Relaxed structures from a DFT study of an adlayer of CH3 on N/Ti-terminated TiN(100)

They can include metastable forms and reference structures, such as a clean host or a free molecule. Learned potentials proposed many of the starting structures, and made any amorphous part.

A slab (C6H18N48Ti48), relaxed in rev-vdW-DF2 with the first 48 atoms held:
120
Lattice="10.7848 0 0 -4.148 9.9552 0 0 0 22.5" pbc="T T F"
N 0.01 0 6
Ti 2.084 0.415 6
N 4.158 0.83 6
Ti 6.232 1.244 6
N 8.306 1.659 6
Ti -0.405 2.074 6
N 1.669 2.489 6
Ti 3.743 2.904 6
N 5.817 3.318 6
Ti 7.891 3.733 6
N -0.82 4.148 6
Ti 1.254 4.563 6
N 3.328 4.978 6
Ti 5.402 5.392 6
N 7.476 5.807 6
Ti -1.234 6.222 6
N 0.84 6.637 6
Ti 2.914 7.052 6
N 4.988 7.466 6
Ti 7.062 7.881 6
N -1.649 8.296 6
Ti 0.425 8.711 6
N 2.499 9.126 6
Ti 4.573 9.54 6
Ti 0.01 0 8.115
N 2.084 0.415 8.115
Ti 4.158 0.83 8.115
N 6.232 1.244 8.115
Ti 8.306 1.659 8.115
N -0.405 2.074 8.115
Ti 1.669 2.489 8.115
N 3.743 2.904 8.115
Ti 5.817 3.318 8.115
N 7.891 3.733 8.115
Ti -0.82 4.148 8.115
N 1.254 4.563 8.115
Ti 3.328 4.978 8.115
N 5.402 5.392 8.115
Ti 7.476 5.807 8.115
N -1.234 6.222 8.115
Ti 0.84 6.637 8.115
N 2.914 7.052 8.115
Ti 4.988 7.466 8.115
N 7.062 7.881 8.115
Ti -1.649 8.296 8.115
N 0.425 8.711 8.115
Ti 2.499 9.126 8.115
N 4.573 9.54 8.115
Ti 2.052 0.417 10.234
Ti 6.232 1.244 10.225
Ti -0.373 2.072 10.234
Ti 3.741 2.895 10.223
N 5.82 3.313 10.235
Ti 7.903 3.727 10.224
N -0.823 4.145 10.245
Ti 1.224 4.519 10.222
Ti 5.418 5.353 10.218
Ti -1.234 6.222 10.225
Ti 2.898 7.091 10.218
Ti 7.092 7.925 10.222
N -1.646 8.299 10.245
Ti 0.413 8.717 10.224
N 2.496 9.131 10.235
Ti 4.575 9.549 10.223
N 0.003 0.004 10.254
N 4.151 0.828 10.255
N 8.313 1.66 10.256
N 1.676 2.485 10.254
N 3.322 4.982 10.252
N 7.476 5.813 10.25
N 0.84 6.631 10.25
N 4.994 7.462 10.252
Ti 4.168 0.832 12.242
Ti 8.295 1.657 12.242
Ti 3.338 4.975 12.229
Ti 7.475 5.801 12.236
Ti 0.841 6.643 12.236
Ti 4.978 7.469 12.229
N 6.232 1.244 12.342
N 3.76 2.908 12.315
N 7.885 3.729 12.328
N -1.234 6.222 12.312
N 0.43 8.715 12.328
N 4.556 9.536 12.315
N 2.082 0.406 12.363
N -0.403 2.082 12.363
N 1.252 4.571 12.355
N 5.402 5.399 12.359
N 2.913 7.045 12.359
N 7.064 7.873 12.355
Ti 1.674 2.498 12.531
Ti 5.813 3.324 12.533
Ti -0.822 4.152 12.532
Ti -1.647 8.291 12.532
Ti 2.502 9.12 12.533
Ti -4.143 9.946 12.531
C 1.98 2.571 14.648
C 6.337 9.873 14.648
C 5.78 3.278 14.671
C -1.027 4.294 14.656
C -1.44 8.15 14.656
C 2.531 9.171 14.671
H 7.132 0.15 15.042
H 9.785 0.701 14.985
H 2.683 1.79 14.984
H 5.362 2.328 15.043
H 2.383 3.544 14.976
H -1.872 4.934 14.963
H -0.594 7.513 14.962
H 5.929 8.901 14.976
H -1.189 3.288 15.082
H 6.802 3.379 15.075
H 5.169 4.098 15.083
H -0.109 4.705 15.107
H -2.357 7.736 15.108
H 3.109 8.329 15.087
H 1.505 9.109 15.073
H -1.281 9.156 15.082
H 0.663 0.074 15.156
H 1.017 2.409 15.156

A slab (C7H21N48Ti48), relaxed in rev-vdW-DF2 with the first 48 atoms held:
124
Lattice="10.7848 0 0 -4.148 9.9552 0 0 0 22.5" pbc="T T F"
N 0.01 0 6
Ti 2.084 0.415 6
N 4.158 0.83 6
Ti 6.232 1.244 6
N 8.306 1.659 6
Ti -0.405 2.074 6
N 1.669 2.489 6
Ti 3.743 2.904 6
N 5.817 3.318 6
Ti 7.891 3.733 6
N -0.82 4.148 6
Ti 1.254 4.563 6
N 3.328 4.978 6
Ti 5.402 5.392 6
N 7.476 5.807 6
Ti -1.234 6.222 6
N 0.84 6.637 6
Ti 2.914 7.052 6
N 4.988 7.466 6
Ti 7.062 7.881 6
N -1.649 8.296 6
Ti 0.425 8.711 6
N 2.499 9.126 6
Ti 4.573 9.54 6
Ti 0.01 0 8.115
N 2.084 0.415 8.115
Ti 4.158 0.83 8.115
N 6.232 1.244 8.115
Ti 8.306 1.659 8.115
N -0.405 2.074 8.115
Ti 1.669 2.489 8.115
N 3.743 2.904 8.115
Ti 5.817 3.318 8.115
N 7.891 3.733 8.115
Ti -0.82 4.148 8.115
N 1.254 4.563 8.115
Ti 3.328 4.978 8.115
N 5.402 5.392 8.115
Ti 7.476 5.807 8.115
N -1.234 6.222 8.115
Ti 0.84 6.637 8.115
N 2.914 7.052 8.115
Ti 4.988 7.466 8.115
N 7.062 7.881 8.115
Ti -1.649 8.296 8.115
N 0.425 8.711 8.115
Ti 2.499 9.126 8.115
N 4.573 9.54 8.115
Ti 2.074 0.414 10.219
Ti 6.267 1.288 10.219
N 8.31 1.661 10.243
Ti -0.414 2.075 10.219
N 1.666 2.491 10.226
Ti 3.74 2.913 10.219
Ti 7.86 3.734 10.233
Ti 1.25 4.572 10.218
Ti 5.436 5.395 10.232
Ti -1.247 6.251 10.233
N 0.839 6.632 10.243
Ti 2.921 7.043 10.218
N 4.992 7.464 10.241
Ti 7.072 7.849 10.233
Ti 0.398 8.662 10.219
Ti 4.584 9.537 10.219
N 4.165 0.825 10.254
N 5.809 3.321 10.258
N -0.829 4.154 10.259
N 3.336 4.979 10.252
N 7.484 5.802 10.258
N -1.655 8.302 10.258
N 2.493 9.13 10.251
N -4.136 9.948 10.252
Ti 0.009 0.009 12.236
Ti 4.147 0.837 12.23
Ti -0.812 4.144 12.238
Ti 3.32 4.976 12.236
Ti 2.505 9.122 12.225
N 2.078 0.442 12.307
N 6.237 1.229 12.344
N -0.401 2.079 12.322
N 3.716 2.899 12.306
N 1.251 4.558 12.321
N 2.919 7.052 12.31
N 0.44 8.712 12.345
N 4.574 9.535 12.31
N 7.888 3.716 12.356
N 5.398 5.395 12.363
N -1.219 6.231 12.356
N 7.058 7.884 12.363
Ti 8.31 1.651 12.53
Ti 1.665 2.493 12.533
Ti 5.808 3.297 12.523
Ti 7.475 5.808 12.544
Ti 0.848 6.636 12.53
Ti 4.982 7.471 12.543
Ti -1.633 8.312 12.523
C 8.54 1.491 14.648
C 5.436 3.076 14.626
C 1.085 6.486 14.648
C -1.573 8.735 14.627
C 1.579 2.563 14.66
C 7.64 5.697 14.664
C 4.789 7.599 14.66
H 9.428 0.909 14.944
H 4.907 2.14 14.88
H 1.969 5.898 14.944
H -0.904 9.576 14.882
H 0.667 3.078 15.007
H 4.82 3.911 15.003
H 8.525 5.115 14.979
H 3.914 8.189 14.976
H -2.579 8.989 15.003
H 7.654 1.012 15.097
H 1.576 1.545 15.085
H 8.638 2.501 15.084
H 2.45 3.099 15.072
H 6.747 5.218 15.087
H 0.194 6 15.082
H 4.695 6.588 15.091
H 7.725 6.706 15.088
H 1.178 7.489 15.097
H 5.691 8.064 15.093
H 6.394 3.079 15.165
H -1.215 7.845 15.165

A slab (C7H21N48Ti48), relaxed in rev-vdW-DF2 with the first 48 atoms held:
124
Lattice="10.7848 0 0 -4.148 9.9552 0 0 0 22.5" pbc="T T F"
N 0.01 0 6
Ti 2.084 0.415 6
N 4.158 0.83 6
Ti 6.232 1.244 6
N 8.306 1.659 6
Ti -0.405 2.074 6
N 1.669 2.489 6
Ti 3.743 2.904 6
N 5.817 3.318 6
Ti 7.891 3.733 6
N -0.82 4.148 6
Ti 1.254 4.563 6
N 3.328 4.978 6
Ti 5.402 5.392 6
N 7.476 5.807 6
Ti -1.234 6.222 6
N 0.84 6.637 6
Ti 2.914 7.052 6
N 4.988 7.466 6
Ti 7.062 7.881 6
N -1.649 8.296 6
Ti 0.425 8.711 6
N 2.499 9.126 6
Ti 4.573 9.54 6
Ti 0.01 0 8.115
N 2.084 0.415 8.115
Ti 4.158 0.83 8.115
N 6.232 1.244 8.115
Ti 8.306 1.659 8.115
N -0.405 2.074 8.115
Ti 1.669 2.489 8.115
N 3.743 2.904 8.115
Ti 5.817 3.318 8.115
N 7.891 3.733 8.115
Ti -0.82 4.148 8.115
N 1.254 4.563 8.115
Ti 3.328 4.978 8.115
N 5.402 5.392 8.115
Ti 7.476 5.807 8.115
N -1.234 6.222 8.115
Ti 0.84 6.637 8.115
N 2.914 7.052 8.115
Ti 4.988 7.466 8.115
N 7.062 7.881 8.115
Ti -1.649 8.296 8.115
N 0.425 8.711 8.115
Ti 2.499 9.126 8.115
N 4.573 9.54 8.115
Ti 2.087 0.409 10.214
Ti 6.273 1.216 10.222
N 8.311 1.666 10.249
Ti -0.4 2.074 10.217
N 1.665 2.49 10.235
Ti 3.7 2.936 10.215
Ti 7.889 3.738 10.217
Ti 1.286 4.576 10.23
Ti 5.396 5.393 10.214
N 7.479 5.804 10.235
Ti -1.234 6.256 10.23
Ti 2.874 7.044 10.231
Ti 7.108 7.854 10.216
Ti 0.433 8.672 10.231
N 2.494 9.118 10.249
Ti 4.531 9.567 10.222
N 4.166 0.83 10.261
N 5.811 3.309 10.253
N -0.814 4.156 10.259
N 3.332 4.985 10.253
N 0.833 6.627 10.261
N 4.985 7.474 10.261
N -1.643 8.302 10.253
N -4.144 9.946 10.253
Ti 0.014 0.01 12.229
Ti 4.154 0.831 12.23
Ti 5.826 3.326 12.229
Ti -0.828 4.136 12.238
Ti 4.99 7.463 12.23
N 2.086 0.429 12.293
N -0.396 2.076 12.305
N 3.746 2.888 12.339
N 7.889 3.742 12.305
N 1.264 4.546 12.342
N 5.415 5.4 12.292
N -1.253 6.224 12.341
N 7.046 7.878 12.339
N 6.229 1.253 12.368
N 2.915 7.045 12.356
N 0.418 8.71 12.355
N 4.582 9.541 12.368
Ti 8.315 1.673 12.515
Ti 1.666 2.48 12.526
Ti 3.346 4.966 12.521
Ti 7.47 5.802 12.526
Ti 0.835 6.63 12.543
Ti -1.666 8.308 12.522
Ti 2.505 9.136 12.549
C 8.55 2.026 14.621
C 1.521 2.294 14.645
C 3.764 4.892 14.622
C 7.353 5.598 14.645
C 0.657 6.366 14.648
C -1.89 8.662 14.623
C 2.483 9.11 14.679
H 9.139 2.927 14.861
H 4.582 4.198 14.878
H 0.04 5.492 14.92
H -2.852 9.137 14.882
H 0.886 1.453 14.963
H 6.827 4.684 14.962
H 4.053 5.888 15.001
H -1.089 9.322 15
H 9.057 1.167 15.092
H 7.56 2.144 15.095
H 2.521 2.153 15.089
H 1.09 3.219 15.064
H 8.372 5.561 15.065
H 1.652 6.232 15.091
H 6.833 6.463 15.089
H 0.199 7.259 15.093
H 2.884 8.155 15.055
H 1.45 9.204 15.053
H 3.081 9.93 15.095
H 2.865 4.559 15.159
H -1.839 7.704 15.159

A slab (C7H21N48Ti48), relaxed in rev-vdW-DF2 with the first 48 atoms held:
124
Lattice="10.7848 0 0 -4.148 9.9552 0 0 0 22.5" pbc="T T F"
N 0.01 0 6
Ti 2.084 0.415 6
N 4.158 0.83 6
Ti 6.232 1.244 6
N 8.306 1.659 6
Ti -0.405 2.074 6
N 1.669 2.489 6
Ti 3.743 2.904 6
N 5.817 3.318 6
Ti 7.891 3.733 6
N -0.82 4.148 6
Ti 1.254 4.563 6
N 3.328 4.978 6
Ti 5.402 5.392 6
N 7.476 5.807 6
Ti -1.234 6.222 6
N 0.84 6.637 6
Ti 2.914 7.052 6
N 4.988 7.466 6
Ti 7.062 7.881 6
N -1.649 8.296 6
Ti 0.425 8.711 6
N 2.499 9.126 6
Ti 4.573 9.54 6
Ti 0.01 0 8.115
N 2.084 0.415 8.115
Ti 4.158 0.83 8.115
N 6.232 1.244 8.115
Ti 8.306 1.659 8.115
N -0.405 2.074 8.115
Ti 1.669 2.489 8.115
N 3.743 2.904 8.115
Ti 5.817 3.318 8.115
N 7.891 3.733 8.115
Ti -0.82 4.148 8.115
N 1.254 4.563 8.115
Ti 3.328 4.978 8.115
N 5.402 5.392 8.115
Ti 7.476 5.807 8.115
N -1.234 6.222 8.115
Ti 0.84 6.637 8.115
N 2.914 7.052 8.115
Ti 4.988 7.466 8.115
N 7.062 7.881 8.115
Ti -1.649 8.296 8.115
N 0.425 8.711 8.115
Ti 2.499 9.126 8.115
N 4.573 9.54 8.115
Ti 2.079 0.458 10.213
Ti 6.264 1.252 10.231
Ti -0.413 2.08 10.219
N 1.67 2.492 10.23
Ti 3.753 2.904 10.22
N 5.811 3.319 10.249
Ti 7.854 3.736 10.229
Ti 1.259 4.557 10.219
Ti 5.432 5.401 10.232
Ti -1.24 6.209 10.214
N 0.845 6.629 10.241
Ti 2.925 7.081 10.232
Ti 7.015 7.834 10.215
Ti 0.483 8.683 10.217
Ti 4.533 9.53 10.234
N 4.167 0.823 10.255
N 8.312 1.662 10.253
N -0.826 4.145 10.252
N 3.334 4.985 10.259
N 7.481 5.803 10.251
N 4.98 7.467 10.251
N -1.651 8.3 10.252
N 2.497 9.133 10.266
N -4.144 9.948 10.253
Ti 0.02 0.005 12.229
Ti 4.146 0.831 12.235
Ti -0.806 4.148 12.238
Ti 3.32 4.966 12.238
Ti -1.645 8.287 12.214
N 6.238 1.268 12.334
N -0.383 2.076 12.303
N 3.73 2.899 12.312
N 7.884 3.734 12.345
N 1.262 4.548 12.322
N 5.405 5.4 12.349
N -1.224 6.225 12.289
N 7.065 7.889 12.341
N 0.4 8.694 12.327
N 2.087 0.401 12.352
N 2.909 7.047 12.368
N 4.572 9.548 12.356
Ti 8.32 1.674 12.532
Ti 1.673 2.476 12.528
Ti 5.808 3.316 12.535
Ti 7.488 5.814 12.522
Ti 0.828 6.623 12.522
Ti 2.477 9.133 12.521
Ti 4.985 7.473 12.557
C 8.7 1.85 14.632
C 5.473 3.303 14.643
C 7.853 5.859 14.628
C 0.665 6.307 14.633
C 2.079 9.373 14.618
C 1.706 2.412 14.662
C 4.985 7.537 14.682
H 1.111 9.863 14.832
H 9.319 2.725 14.893
H 4.669 3.997 14.945
H 8.542 5.059 14.946
H 0.111 5.393 14.902
H 9.227 0.951 15
H 0.916 1.748 15.049
H 2.677 2.041 15.03
H 5.196 2.296 14.997
H -2.5 6.82 14.957
H 7.016 0.021 15.085
H 1.545 3.415 15.092
H 1.679 6.222 15.062
H 4.765 6.531 15.079
H 0.158 7.159 15.114
H 5.973 7.839 15.064
H 4.231 8.234 15.066
H 2.056 8.384 15.095
H 7.747 1.938 15.174
H 6.397 3.605 15.157
H 6.897 5.716 15.151

A slab (C7H21N48Ti48), relaxed in rev-vdW-DF2 with the first 48 atoms held:
124
Lattice="10.7848 0 0 -4.148 9.9552 0 0 0 22.5" pbc="T T F"
N 0.01 0 6
Ti 2.084 0.415 6
N 4.158 0.83 6
Ti 6.232 1.244 6
N 8.306 1.659 6
Ti -0.405 2.074 6
N 1.669 2.489 6
Ti 3.743 2.904 6
N 5.817 3.318 6
Ti 7.891 3.733 6
N -0.82 4.148 6
Ti 1.254 4.563 6
N 3.328 4.978 6
Ti 5.402 5.392 6
N 7.476 5.807 6
Ti -1.234 6.222 6
N 0.84 6.637 6
Ti 2.914 7.052 6
N 4.988 7.466 6
Ti 7.062 7.881 6
N -1.649 8.296 6
Ti 0.425 8.711 6
N 2.499 9.126 6
Ti 4.573 9.54 6
Ti 0.01 0 8.115
N 2.084 0.415 8.115
Ti 4.158 0.83 8.115
N 6.232 1.244 8.115
Ti 8.306 1.659 8.115
N -0.405 2.074 8.115
Ti 1.669 2.489 8.115
N 3.743 2.904 8.115
Ti 5.817 3.318 8.115
N 7.891 3.733 8.115
Ti -0.82 4.148 8.115
N 1.254 4.563 8.115
Ti 3.328 4.978 8.115
N 5.402 5.392 8.115
Ti 7.476 5.807 8.115
N -1.234 6.222 8.115
Ti 0.84 6.637 8.115
N 2.914 7.052 8.115
Ti 4.988 7.466 8.115
N 7.062 7.881 8.115
Ti -1.649 8.296 8.115
N 0.425 8.711 8.115
Ti 2.499 9.126 8.115
N 4.573 9.54 8.115
Ti 2.084 0.416 10.213
Ti 6.264 1.25 10.232
Ti -0.404 2.074 10.214
N 1.669 2.489 10.22
Ti 3.743 2.903 10.214
Ti 7.858 3.728 10.233
Ti 1.254 4.562 10.214
Ti 5.443 5.36 10.22
N 7.483 5.803 10.246
Ti -1.242 6.253 10.232
Ti 2.868 7.077 10.22
Ti 7.106 7.855 10.219
Ti 0.433 8.678 10.233
N 2.493 9.13 10.246
Ti 4.532 9.572 10.219
N -4.144 9.947 10.25
N 4.167 0.823 10.26
N 8.31 1.669 10.258
N 5.813 3.309 10.255
N -0.829 4.154 10.26
N 3.333 4.985 10.25
N 0.833 6.629 10.255
N 4.988 7.466 10.261
N -1.642 8.303 10.258
Ti 0.017 0.01 12.224
Ti 4.15 0.835 12.239
Ti -0.811 4.142 12.239
Ti 3.319 4.964 12.225
Ti 4.987 7.465 12.225
N 2.08 0.438 12.296
N -0.381 2.079 12.296
N 3.721 2.898 12.302
N 7.882 3.738 12.349
N 1.258 4.54 12.303
N 5.388 5.397 12.342
N 2.923 7.041 12.342
N 0.433 8.704 12.348
N 6.239 1.24 12.36
N -1.241 6.227 12.361
N 7.054 7.891 12.35
N 4.585 9.537 12.351
Ti 8.32 1.669 12.522
Ti 1.667 2.484 12.53
Ti 5.803 3.318 12.526
Ti 7.474 5.815 12.544
Ti 0.845 6.624 12.526
Ti -1.646 8.312 12.523
Ti 2.508 9.127 12.543
C 8.735 1.894 14.618
C 5.421 3.182 14.629
C 0.872 6.223 14.63
C -1.599 8.778 14.618
C 1.641 2.426 14.655
C 7.423 5.835 14.673
C 2.539 9.092 14.673
H 5.097 2.168 14.925
H 9.276 2.825 14.86
H 0.071 5.523 14.927
H -0.933 9.624 14.863
H 9.351 1.057 14.991
H 1.019 1.596 15.026
H 4.641 3.89 14.958
H 6.393 5.709 15.04
H 1.833 5.79 14.957
H 2.854 8.104 15.043
H -2.605 9.043 14.989
H 2.659 2.294 15.056
H 1.234 3.365 15.066
H 8.025 5 15.069
H 7.824 6.772 15.075
H 1.527 9.291 15.064
H 3.221 9.85 15.077
H 7.786 1.901 15.174
H 6.345 3.416 15.176
H 0.721 7.165 15.176
H -1.245 7.897 15.174

A slab (C8H24N48Ti48), relaxed in rev-vdW-DF2 with the first 48 atoms held:
128
Lattice="10.7848 0 0 -4.148 9.9552 0 0 0 22.5" pbc="T T F"
N 0.01 0 6
Ti 2.084 0.415 6
N 4.158 0.83 6
Ti 6.232 1.244 6
N 8.306 1.659 6
Ti -0.405 2.074 6
N 1.669 2.489 6
Ti 3.743 2.904 6
N 5.817 3.318 6
Ti 7.891 3.733 6
N -0.82 4.148 6
Ti 1.254 4.563 6
N 3.328 4.978 6
Ti 5.402 5.392 6
N 7.476 5.807 6
Ti -1.234 6.222 6
N 0.84 6.637 6
Ti 2.914 7.052 6
N 4.988 7.466 6
Ti 7.062 7.881 6
N -1.649 8.296 6
Ti 0.425 8.711 6
N 2.499 9.126 6
Ti 4.573 9.54 6
Ti 0.01 0 8.115
N 2.084 0.415 8.115
Ti 4.158 0.83 8.115
N 6.232 1.244 8.115
Ti 8.306 1.659 8.115
N -0.405 2.074 8.115
Ti 1.669 2.489 8.115
N 3.743 2.904 8.115
Ti 5.817 3.318 8.115
N 7.891 3.733 8.115
Ti -0.82 4.148 8.115
N 1.254 4.563 8.115
Ti 3.328 4.978 8.115
N 5.402 5.392 8.115
Ti 7.476 5.807 8.115
N -1.234 6.222 8.115
Ti 0.84 6.637 8.115
N 2.914 7.052 8.115
Ti 4.988 7.466 8.115
N 7.062 7.881 8.115
Ti -1.649 8.296 8.115
N 0.425 8.711 8.115
Ti 2.499 9.126 8.115
N 4.573 9.54 8.115
Ti 2.084 0.409 10.213
Ti 6.27 1.243 10.228
Ti -0.41 2.072 10.213
N 1.669 2.488 10.219
Ti 3.748 2.904 10.212
Ti 7.854 3.734 10.228
Ti 1.253 4.568 10.212
Ti 5.433 5.409 10.23
Ti -1.25 6.257 10.228
Ti 2.917 7.086 10.23
N 4.987 7.466 10.248
Ti 7.058 7.847 10.23
Ti 0.44 8.677 10.228
Ti 4.543 9.524 10.23
N 4.166 0.824 10.257
N 8.312 1.66 10.25
N 5.811 3.317 10.25
N -0.828 4.154 10.257
N 3.334 4.986 10.255
N 7.484 5.803 10.258
N 0.841 6.631 10.25
N -1.651 8.302 10.25
N 2.492 9.13 10.258
N -4.144 9.947 10.256
Ti 0.018 0.012 12.231
Ti 4.145 0.838 12.234
Ti -0.807 4.139 12.234
Ti 3.322 4.968 12.229
N 2.079 0.436 12.302
N 6.239 1.26 12.328
N -0.384 2.078 12.302
N 3.721 2.9 12.294
N 7.884 3.721 12.333
N 1.26 4.541 12.294
N 5.402 5.39 12.346
N -1.223 6.235 12.328
N 2.912 7.05 12.346
N 0.416 8.7 12.333
N 7.058 7.883 12.354
N 4.576 9.538 12.354
Ti 8.32 1.672 12.528
Ti 1.672 2.493 12.525
Ti 5.801 3.303 12.526
Ti 7.486 5.798 12.53
Ti 0.831 6.616 12.526
Ti -1.643 8.314 12.528
Ti 2.487 9.131 12.53
Ti 4.988 7.468 12.566
C 8.707 1.819 14.627
C 1.714 2.543 14.65
C 5.368 3.151 14.619
C 7.777 5.626 14.635
C 0.856 6.159 14.62
C -1.657 8.729 14.626
C 2.217 9.333 14.635
C 4.956 7.419 14.685
H 5.631 0.153 14.906
H 4.748 2.277 14.877
H 9.134 2.794 14.912
H -2.009 5.247 14.905
H 0.291 5.248 14.877
H -0.914 9.493 14.912
H 9.409 1.034 14.96
H 2.261 3.425 15.021
H 4.82 4.047 14.963
H 1.894 6.004 14.965
H -2.648 9.085 14.958
H 2.206 1.643 15.053
H 0.692 2.58 15.061
H 7.027 4.953 15.068
H 5.417 6.497 15.064
H 7.659 6.62 15.086
H 3.928 7.483 15.064
H 5.524 8.276 15.091
H 1.884 8.381 15.067
H 3.18 9.605 15.086
H 7.765 1.689 15.178
H 6.305 3.083 15.19
H 0.426 6.996 15.188
H -1.422 7.809 15.179

A slab (C8H24N48Ti48), relaxed in rev-vdW-DF2 with the first 48 atoms held:
128
Lattice="10.7848 0 0 -4.148 9.9552 0 0 0 22.5" pbc="T T F"
N 0.01 0 6
Ti 2.084 0.415 6
N 4.158 0.83 6
Ti 6.232 1.244 6
N 8.306 1.659 6
Ti -0.405 2.074 6
N 1.669 2.489 6
Ti 3.743 2.904 6
N 5.817 3.318 6
Ti 7.891 3.733 6
N -0.82 4.148 6
Ti 1.254 4.563 6
N 3.328 4.978 6
Ti 5.402 5.392 6
N 7.476 5.807 6
Ti -1.234 6.222 6
N 0.84 6.637 6
Ti 2.914 7.052 6
N 4.988 7.466 6
Ti 7.062 7.881 6
N -1.649 8.296 6
Ti 0.425 8.711 6
N 2.499 9.126 6
Ti 4.573 9.54 6
Ti 0.01 0 8.115
N 2.084 0.415 8.115
Ti 4.158 0.83 8.115
N 6.232 1.244 8.115
Ti 8.306 1.659 8.115
N -0.405 2.074 8.115
Ti 1.669 2.489 8.115
N 3.743 2.904 8.115
Ti 5.817 3.318 8.115
N 7.891 3.733 8.115
Ti -0.82 4.148 8.115
N 1.254 4.563 8.115
Ti 3.328 4.978 8.115
N 5.402 5.392 8.115
Ti 7.476 5.807 8.115
N -1.234 6.222 8.115
Ti 0.84 6.637 8.115
N 2.914 7.052 8.115
Ti 4.988 7.466 8.115
N 7.062 7.881 8.115
Ti -1.649 8.296 8.115
N 0.425 8.711 8.115
Ti 2.499 9.126 8.115
N 4.573 9.54 8.115
Ti 2.084 0.415 10.243
Ti 6.184 1.273 10.213
Ti -0.355 2.08 10.225
Ti 3.737 2.868 10.229
N 5.815 3.323 10.237
Ti 7.906 3.735 10.211
N -0.823 4.147 10.245
Ti 1.219 4.556 10.226
Ti 5.402 5.392 10.212
Ti -1.2 6.229 10.226
N 0.843 6.637 10.245
Ti 2.899 7.05 10.211
N 4.989 7.462 10.237
Ti 7.068 7.916 10.229
Ti 0.375 8.705 10.225
Ti 4.62 9.511 10.213
N 0.015 0.008 10.263
N 4.153 0.821 10.263
N 8.309 1.652 10.256
N 1.679 2.49 10.261
N 3.323 4.969 10.256
N 7.481 5.816 10.256
N -1.659 8.295 10.261
N 2.495 9.132 10.256
Ti 8.3 1.666 12.222
Ti 3.339 4.989 12.232
Ti 7.466 5.795 12.232
Ti 2.504 9.118 12.223
N 6.258 1.253 12.327
N -0.399 2.094 12.329
N 3.768 2.905 12.338
N 7.886 3.728 12.286
N 1.248 4.568 12.329
N 5.402 5.392 12.297
N -1.228 6.217 12.329
N 2.918 7.056 12.286
N 7.037 7.88 12.338
N 0.419 8.691 12.329
N 4.547 9.531 12.327
N 2.084 0.415 12.388
Ti 10.77 0.01 12.529
Ti 4.183 0.819 12.528
Ti 1.685 2.503 12.546
Ti 5.827 3.33 12.516
Ti -0.834 4.148 12.526
Ti 0.854 6.637 12.526
Ti 4.977 7.454 12.516
Ti -1.665 8.281 12.546
C 10.399 0.239 14.624
C 4.558 0.588 14.624
C 1.927 2.759 14.646
C 6.004 3.639 14.623
C -1.222 4.149 14.624
C 1.242 6.636 14.624
C 4.8 7.144 14.623
C -1.908 8.024 14.646
H 5.486 0.033 14.849
H 9.477 0.803 14.853
H 2.534 3.642 14.912
H 6.519 4.574 14.896
H -1.998 4.875 14.914
H 2.027 5.92 14.913
H 4.287 6.209 14.896
H -2.525 7.148 14.91
H 9.236 3.155 14.972
H 1.555 7.634 14.973
H 3.724 0.042 15.085
H 0.455 0.776 15.085
H 4.641 1.576 15.094
H 2.426 1.874 15.066
H 6.554 2.804 15.088
H 0.944 2.869 15.12
H 4.994 3.678 15.066
H 5.809 7.107 15.066
H -0.926 7.902 15.119
H 4.249 7.979 15.088
H -2.397 8.914 15.067
H 6.16 9.207 15.093
H -0.298 4.415 15.155
H 0.321 6.357 15.155
